Relaxed structures from a DFT study of the reaction N-H* + W(NtBu)2(NMe2)2 → N-W(NtBu)2(NMe2)* + HNMe2 (first ligand exchange) on β-Si3N4(0001) with 6.0 NH2 and 6.0 NH per nm²

They can include metastable forms and reference structures, such as a clean host or a free molecule. Learned potentials proposed many of the starting structures, and made any amorphous part.

A slab (C10H68N72Si45W), relaxed in r2SCAN+rVV10 with the first 60 atoms held:
196
Lattice="13.1581 0 0 -6.5791 11.3953 0 0 0 30" pbc="T T F"
H 10.907 0.976 6
H 6.859 1.361 6
H 1.971 1.461 6
H 4.328 4.775 6
H 0.28 5.159 6
H 8.55 5.26 6
H -2.251 8.573 6
H 6.859 8.958 6
H 1.971 9.058 6
H 4.546 1.866 6.36
H -0.657 2.727 6.36
H 9.269 3.005 6.359
H -2.033 5.664 6.36
H 5.922 6.525 6.36
H 2.689 6.803 6.359
H 4.546 9.463 6.36
H -0.657 10.323 6.36
H -3.89 10.602 6.359
N 8.772 0 7.197
Si 10.487 0.212 7.197
Si 7.731 1.379 7.197
Si 1.52 2.207 7.197
N -0.203 2.392 7.197
N 4.609 2.426 7.197
N 8.752 2.779 7.197
N 2.193 3.798 7.197
Si 3.908 4.011 7.197
Si 1.152 5.177 7.197
Si 8.099 6.006 7.197
N -1.97 6.225 7.197
N 6.376 6.191 7.197
N 2.173 6.577 7.197
N -4.386 7.597 7.197
Si -2.672 7.809 7.197
Si 7.731 8.975 7.197
Si 1.52 9.804 7.197
N -0.203 9.989 7.197
N 4.609 10.023 7.197
N -4.406 10.375 7.197
N 4.386 0 8.649
N 10.985 1.02 8.649
N 1.97 1.372 8.649
N 6.783 1.406 8.649
Si 5.059 1.591 8.649
Si -1.152 2.42 8.649
Si 9.251 3.586 8.649
N -2.193 3.799 8.649
N 4.406 4.818 8.649
N 0.203 5.205 8.649
N 8.549 5.171 8.649
Si -1.52 5.389 8.649
Si 5.427 6.218 8.649
Si 2.672 7.384 8.649
N 4.386 7.597 8.649
N -2.173 8.617 8.649
N 1.97 8.969 8.649
N 6.782 9.003 8.649
Si 5.059 9.188 8.649
Si -1.152 10.017 8.649
Si -3.908 11.183 8.649
N 8.775 0 10.125
Si 10.495 0.2 10.104
Si 7.74 1.388 10.098
Si 1.505 2.207 10.104
N -0.22 2.393 10.097
N 4.614 2.412 10.095
N 8.762 2.791 10.095
N 2.192 3.797 10.131
Si 3.913 3.998 10.102
Si 1.16 5.189 10.101
Si 8.085 6.006 10.101
N -1.961 6.213 10.094
N 6.36 6.187 10.094
N 2.183 6.588 10.094
N -4.386 7.596 10.129
Si -2.666 7.798 10.102
Si 7.739 8.987 10.1
Si 1.506 9.805 10.102
N -0.22 9.989 10.095
N 4.619 10.01 10.095
N -4.399 10.391 10.096
N 6.793 1.42 11.547
N 10.997 0.999 11.564
N 1.942 1.376 11.563
Si 5.075 1.587 11.557
Si -1.165 2.41 11.557
Si 9.248 3.602 11.554
N -2.192 3.802 11.649
N 4.409 4.798 11.558
N 0.218 5.221 11.557
N 8.532 5.174 11.555
Si -1.502 5.389 11.555
Si 5.416 6.202 11.556
Si 2.67 7.401 11.554
N 4.389 7.592 11.644
N -2.171 8.6 11.556
N 1.95 8.969 11.552
N 6.796 9.011 11.552
Si 5.077 9.179 11.554
Si -1.165 10.005 11.558
Si -3.915 11.199 11.56
N 4.384 0.001 11.651
N 4.567 2.452 12.941
N 8.755 2.72 12.932
N 6.421 6.21 12.939
N -2.017 6.252 12.938
N 2.177 6.534 12.941
N -0.162 10.005 12.94
N 4.565 10.038 12.935
N -4.412 10.322 12.94
Si 10.464 0.205 13.018
Si 7.725 1.355 13.005
Si 1.534 2.213 13.027
N -0.167 2.446 12.953
Si 3.899 4.024 13.023
Si 1.153 5.173 13.015
Si 8.115 6.004 13.019
Si -2.683 7.826 13.021
Si 7.721 8.956 13.016
Si 1.534 9.797 13.019
N 2.187 11.386 13.14
N 2.192 3.802 13.185
N 8.771 7.593 13.181
H 4.176 1.819 13.637
H 9.478 2.715 13.647
H -0.46 3.194 13.586
H -2.439 5.618 13.616
H 2.924 6.507 13.633
H 6.078 6.886 13.621
H 4.178 9.405 13.634
H -3.661 10.284 13.629
H -0.494 10.681 13.627
H 11.865 1.498 14.268
N 6.753 1.274 14.427
N 2.082 1.377 14.438
N 4.336 4.923 14.435
N 0.144 5.113 14.421
N 8.68 5.174 14.427
N -2.247 8.723 14.433
N 6.73 8.869 14.428
N 2.103 9.014 14.449
N 10.972 1.026 14.455
H -0.52 5.87 14.524
H 1.754 0.43 14.569
H 6.119 2.039 14.607
H 8.348 4.235 14.593
H 5.317 5.118 14.574
H -1.268 8.932 14.574
H 6.106 9.635 14.644
H 1.766 8.085 14.654
H 7.33 1.063 15.233
H 7.243 8.578 15.248
H 2 1.914 15.291
H 3.901 4.594 15.286
H 0.653 4.959 15.281
H 8.672 5.723 15.275
H -2.685 8.405 15.286
H 2.069 9.622 15.261
H -1.877 4.499 16.192
W 10.741 0.666 16.375
H -0.117 10.941 16.425
H 5.402 8.458 16.746
N 9.073 0.209 16.814
H 0.381 3.438 16.796
H 3.763 9.095 16.886
H 7.011 2.014 17.029
H 7.308 9.999 16.984
N 5.272 10.553 16.959
H 0.421 0.334 17.178
N 11.366 2.068 17.223
C -2.159 4.446 17.245
C 4.783 9.214 17.244
H 9.917 4.31 17.302
H 0.713 9.647 17.304
C 0.317 10.662 17.386
C 6.633 10.738 17.435
H -1.897 5.389 17.734
C 8.012 0.235 17.802
C 0.071 3.454 17.843
C -1.45 3.27 17.926
C 7.46 1.656 17.956
H -0.479 10.659 18.135
H 8.269 2.337 18.227
H 0.374 4.402 18.293
H 4.807 9.014 18.325
H 0.581 2.643 18.366
H 6.687 10.617 18.527
H 6.697 1.687 18.738
H 2.438 10.17 19.053
C 2.019 11.174 19.146
C 11.277 3.164 19.392
H 9.395 0.457 19.456
H 10.195 3.04 19.461
H 11.752 2.302 19.864
H -1.599 4.064 19.943
H 1.247 11.158 19.919

A slab (C10H68N72Si45W), relaxed in r2SCAN+rVV10 with the first 60 atoms held:
196
Lattice="13.1581 0 0 -6.5791 11.3953 0 0 0 30" pbc="T T F"
H 10.907 0.976 6
H 6.859 1.361 6
H 1.971 1.461 6
H 4.328 4.775 6
H 0.28 5.159 6
H 8.55 5.26 6
H -2.251 8.573 6
H 6.859 8.958 6
H 1.971 9.058 6
H 4.546 1.866 6.36
H -0.657 2.727 6.36
H 9.269 3.005 6.359
H -2.033 5.664 6.36
H 5.922 6.525 6.36
H 2.689 6.803 6.359
H 4.546 9.463 6.36
H -0.657 10.323 6.36
H -3.89 10.602 6.359
N 8.772 0 7.197
Si 10.487 0.212 7.197
Si 7.731 1.379 7.197
Si 1.52 2.207 7.197
N -0.203 2.392 7.197
N 4.609 2.426 7.197
N 8.752 2.779 7.197
N 2.193 3.798 7.197
Si 3.908 4.011 7.197
Si 1.152 5.177 7.197
Si 8.099 6.006 7.197
N -1.97 6.225 7.197
N 6.376 6.191 7.197
N 2.173 6.577 7.197
N -4.386 7.597 7.197
Si -2.672 7.809 7.197
Si 7.731 8.975 7.197
Si 1.52 9.804 7.197
N -0.203 9.989 7.197
N 4.609 10.023 7.197
N -4.406 10.375 7.197
N 4.386 0 8.649
N 10.985 1.02 8.649
N 1.97 1.372 8.649
N 6.783 1.406 8.649
Si 5.059 1.591 8.649
Si -1.152 2.42 8.649
Si 9.251 3.586 8.649
N -2.193 3.799 8.649
N 4.406 4.818 8.649
N 0.203 5.205 8.649
N 8.549 5.171 8.649
Si -1.52 5.389 8.649
Si 5.427 6.218 8.649
Si 2.672 7.384 8.649
N 4.386 7.597 8.649
N -2.173 8.617 8.649
N 1.97 8.969 8.649
N 6.782 9.003 8.649
Si 5.059 9.188 8.649
Si -1.152 10.017 8.649
Si -3.908 11.183 8.649
Si 10.492 0.2 10.102
Si 7.74 1.389 10.098
Si 1.505 2.208 10.102
N -0.22 2.392 10.096
N 4.616 2.414 10.094
N 8.761 2.792 10.095
N 2.192 3.799 10.13
Si 3.913 3.999 10.101
Si 1.159 5.189 10.101
Si 8.086 6.006 10.102
N -1.962 6.21 10.095
N 6.36 6.19 10.096
N 2.182 6.591 10.097
N -4.386 7.596 10.129
Si -2.665 7.796 10.102
Si 7.739 8.986 10.1
Si 1.507 9.803 10.103
N -0.218 9.986 10.093
N 4.617 10.008 10.097
N -4.399 10.389 10.094
N 2.193 11.393 10.124
N 6.795 1.42 11.545
N 4.386 0.002 11.643
N 10.989 1 11.556
N 1.953 1.377 11.556
Si 5.078 1.587 11.554
Si -1.164 2.404 11.559
Si 9.243 3.6 11.559
N 4.408 4.802 11.558
N 0.215 5.218 11.556
N 8.532 5.176 11.557
Si -1.506 5.382 11.557
Si 5.417 6.205 11.558
Si 2.667 7.4 11.559
N -2.169 8.6 11.555
N 1.95 8.971 11.562
N 6.796 9.013 11.554
Si 5.076 9.183 11.558
Si -1.165 10.006 11.551
Si -3.91 11.201 11.553
N 10.964 3.795 11.654
N 4.386 7.596 11.657
N -0.16 2.406 12.942
N 4.574 2.453 12.939
N 8.737 2.732 12.943
N 6.423 6.216 12.942
N -2.016 6.251 12.938
N 2.179 6.517 12.947
N -0.165 10.018 12.931
N 4.571 10.054 12.942
N -4.4 10.324 12.935
Si 10.475 0.23 13.023
Si 7.717 1.361 13.009
Si 1.535 2.202 13.022
Si 3.899 4.017 13.017
Si 1.142 5.151 13.018
Si 8.12 6.008 13.021
Si -2.676 7.825 13.02
Si 7.731 8.962 13.01
Si 1.528 9.823 13.019
N 8.773 0.003 13.15
N 2.194 3.793 13.183
N -4.382 7.598 13.181
H 4.182 1.818 13.632
H 9.49 2.681 13.629
H -0.51 3.065 13.636
H -2.436 5.619 13.619
H 2.956 6.429 13.603
H 6.085 6.896 13.623
H -3.645 10.281 13.619
H -0.512 10.685 13.619
H 4.237 9.424 13.667
H 1.734 7.97 14.316
N 10.874 1.116 14.448
N 6.731 1.232 14.413
N 2.099 1.375 14.433
N 4.332 4.923 14.431
N 0.134 5.083 14.418
N 8.682 5.181 14.431
N -2.236 8.721 14.432
N 6.743 8.893 14.428
H -0.537 5.829 14.54
N 1.958 8.961 14.459
H 1.784 0.426 14.57
H 8.378 4.229 14.575
H 5.315 5.12 14.559
H -1.254 8.909 14.582
H 6.09 9.646 14.592
H 11.844 1.297 14.657
H 6.106 1.979 14.671
H 7.217 0.825 15.202
H 10.346 0.827 15.264
H 2.031 1.914 15.285
H 3.918 4.563 15.281
H 0.619 4.876 15.279
H 8.645 5.719 15.285
H -2.673 8.389 15.281
H 7.276 8.686 15.262
H 3.933 6.989 16.326
H 8.101 2.303 16.437
H 5.609 7.514 16.38
W 2.312 9.365 16.351
H -0.792 6.872 16.609
N 4.204 9.035 16.75
N 2.046 11.063 16.813
C 4.628 7.647 16.851
H 6.112 0.717 16.986
H 6.148 9.808 16.96
H 1.36 5.594 17.182
H 4.838 10.976 17.21
H 9.616 2.113 17.324
N 1.385 8.219 17.309
C 8.53 2.031 17.402
C 5.142 9.944 17.376
C -0.806 7.266 17.626
H -1.268 8.256 17.602
C 8.132 0.605 17.806
C 6.609 0.483 17.929
H 4.69 7.324 17.9
H 8.184 2.748 18.151
C 1.277 5.983 18.199
C 0.622 7.371 18.174
H -0.235 10.855 18.203
H -1.414 6.608 18.251
H 5.211 9.768 18.46
H 2.282 6.049 18.619
H 6.232 1.162 18.697
H 0.69 5.284 18.798
H 9.862 0.346 19.091
C 8.775 0.27 19.159
H 1.939 10.647 19.453
C 0.595 7.949 19.593
H 0.121 8.932 19.594
H 8.428 0.96 19.932
H 1.612 8.056 19.975
H 0.037 7.294 20.265

A slab (C10H68N72Si45W), relaxed in r2SCAN+rVV10 with the first 60 atoms held:
196
Lattice="13.1581 0 0 -6.5791 11.3953 0 0 0 30" pbc="T T F"
H 10.907 0.976 6
H 6.859 1.361 6
H 1.971 1.461 6
H 4.328 4.775 6
H 0.28 5.159 6
H 8.55 5.26 6
H -2.251 8.573 6
H 6.859 8.958 6
H 1.971 9.058 6
H 4.546 1.866 6.36
H -0.657 2.727 6.36
H 9.268 3.005 6.359
H -2.033 5.664 6.36
H 5.922 6.525 6.36
H 2.69 6.803 6.359
H 4.546 9.463 6.36
H -0.657 10.323 6.36
H -3.89 10.602 6.359
N 8.772 0 7.197
Si 10.487 0.212 7.197
Si 7.731 1.378 7.197
Si 1.52 2.207 7.197
N -0.203 2.392 7.197
N 4.609 2.426 7.197
N 8.752 2.779 7.197
N 2.193 3.798 7.197
Si 3.908 4.011 7.197
Si 1.152 5.177 7.197
Si 8.099 6.006 7.197
N -1.97 6.225 7.197
N 6.376 6.19 7.197
N 2.173 6.577 7.197
N -4.386 7.597 7.197
Si -2.672 7.809 7.197
Si 7.731 8.975 7.197
Si 1.52 9.804 7.197
N -0.203 9.989 7.197
N 4.609 10.023 7.197
N -4.406 10.375 7.197
N 4.386 0 8.649
N 10.985 1.02 8.649
N 1.97 1.372 8.649
N 6.782 1.406 8.649
Si 5.059 1.591 8.649
Si -1.152 2.42 8.649
Si 9.251 3.586 8.649
N -2.193 3.798 8.649
N 4.406 4.818 8.649
N 0.203 5.205 8.649
N 8.549 5.171 8.649
Si -1.52 5.39 8.649
Si 5.427 6.218 8.649
Si 2.672 7.384 8.649
N 4.386 7.597 8.649
N -2.173 8.617 8.649
N 1.97 8.969 8.649
N 6.782 9.003 8.649
Si 5.059 9.188 8.649
Si -1.152 10.017 8.649
Si -3.908 11.183 8.649
N 8.774 0 10.125
Si 10.495 0.201 10.106
Si 7.739 1.388 10.098
Si 1.504 2.206 10.104
N -0.221 2.392 10.098
N 4.614 2.412 10.095
N 8.762 2.791 10.095
N 2.192 3.796 10.131
Si 3.913 3.998 10.102
Si 1.16 5.188 10.1
Si 8.085 6.006 10.101
N -1.961 6.212 10.094
N 6.36 6.187 10.095
N 2.184 6.587 10.093
N -4.386 7.596 10.129
Si -2.666 7.798 10.102
Si 7.739 8.987 10.1
Si 1.506 9.805 10.101
N -0.22 9.99 10.095
N 4.619 10.011 10.096
N -4.399 10.39 10.096
N 6.793 1.419 11.547
N 1.952 8.968 11.549
N 10.995 1 11.569
N 1.942 1.375 11.563
Si 5.075 1.587 11.557
Si -1.165 2.409 11.56
Si 9.249 3.602 11.555
N 4.409 4.799 11.558
N 0.218 5.22 11.554
N 8.533 5.174 11.555
Si -1.502 5.389 11.555
Si 5.416 6.203 11.556
Si 2.671 7.4 11.553
N 4.389 7.594 11.646
N -2.172 8.6 11.556
N 6.796 9.012 11.553
Si 5.077 9.182 11.557
Si -1.165 10.005 11.557
Si -3.915 11.198 11.56
N 4.384 0 11.652
N -2.192 3.801 11.65
N 4.567 2.452 12.941
N 8.753 2.72 12.933
N 6.421 6.21 12.939
N -2.017 6.252 12.937
N 2.177 6.532 12.938
N -0.161 10.003 12.94
N 4.569 10.042 12.941
N -4.411 10.321 12.941
Si 10.464 0.209 13.028
Si 7.725 1.353 13.004
Si 1.533 2.21 13.027
N -0.169 2.44 12.957
Si 3.898 4.023 13.022
Si 1.152 5.171 13.013
Si 8.116 6.004 13.018
Si -2.683 7.825 13.02
Si 7.722 8.956 13.015
Si 1.536 9.796 13.014
N 2.187 11.385 13.14
N 2.191 3.8 13.185
N 8.772 7.593 13.181
H 4.175 1.819 13.636
H -0.46 3.192 13.587
H -2.43 5.618 13.62
H 2.923 6.503 13.631
H 6.08 6.887 13.62
H 4.177 9.408 13.636
H -3.659 10.282 13.628
H -0.492 10.683 13.624
H 9.472 2.721 13.651
H 11.836 1.509 14.326
N 6.753 1.27 14.426
N 2.086 1.375 14.436
N 4.337 4.923 14.434
N 0.141 5.102 14.411
N 8.675 5.174 14.433
N -2.246 8.723 14.432
N 6.73 8.866 14.426
N 2.109 9.005 14.438
N 10.947 1.023 14.484
H -0.523 5.853 14.541
H 1.756 0.429 14.568
H 6.121 2.037 14.607
H 8.329 4.238 14.59
H 5.319 5.117 14.568
H 1.768 8.076 14.639
H -1.267 8.929 14.573
H 6.099 9.628 14.638
H 7.332 1.059 15.231
H 7.244 8.58 15.248
H 2.066 9.612 15.249
H 2.002 1.913 15.289
H 3.905 4.592 15.286
H 0.62 4.878 15.27
H 8.613 5.73 15.275
H -2.685 8.407 15.285
H -0.103 10.689 16.282
W 10.662 0.617 16.396
H 5.257 8.387 16.639
H -1.333 4.475 16.684
N 8.986 0.157 16.794
H 3.631 9.036 16.852
H 6.717 1.739 17.032
H 7.184 9.875 16.998
N 5.162 10.471 16.952
H 0.173 3.667 17.134
H 0.334 0.214 17.201
C 4.661 9.127 17.187
H 0.771 9.423 17.166
N 11.307 1.959 17.332
C 0.303 10.407 17.255
C 6.52 10.625 17.447
C -0.753 4.093 17.526
C 7.9 0.049 17.749
C 7.208 1.403 17.946
H 9.693 3.984 18.017
H -0.526 10.327 17.963
H 7.937 2.156 18.242
H -0.504 4.919 18.197
C -1.547 3.009 18.262
H 4.712 8.878 18.258
H 6.558 10.495 18.538
H 6.447 1.324 18.726
C 10.321 3.606 18.827
H 0.231 2.016 19.015
H 2.42 10.03 18.973
C 1.902 10.983 19.093
C -0.703 2.426 19.403
H 9.761 2.846 19.374
H 9.199 0.323 19.462
H 10.546 4.429 19.511
H 1.109 10.858 19.835
H 11.911 1.626 19.906
H -0.464 3.202 20.134
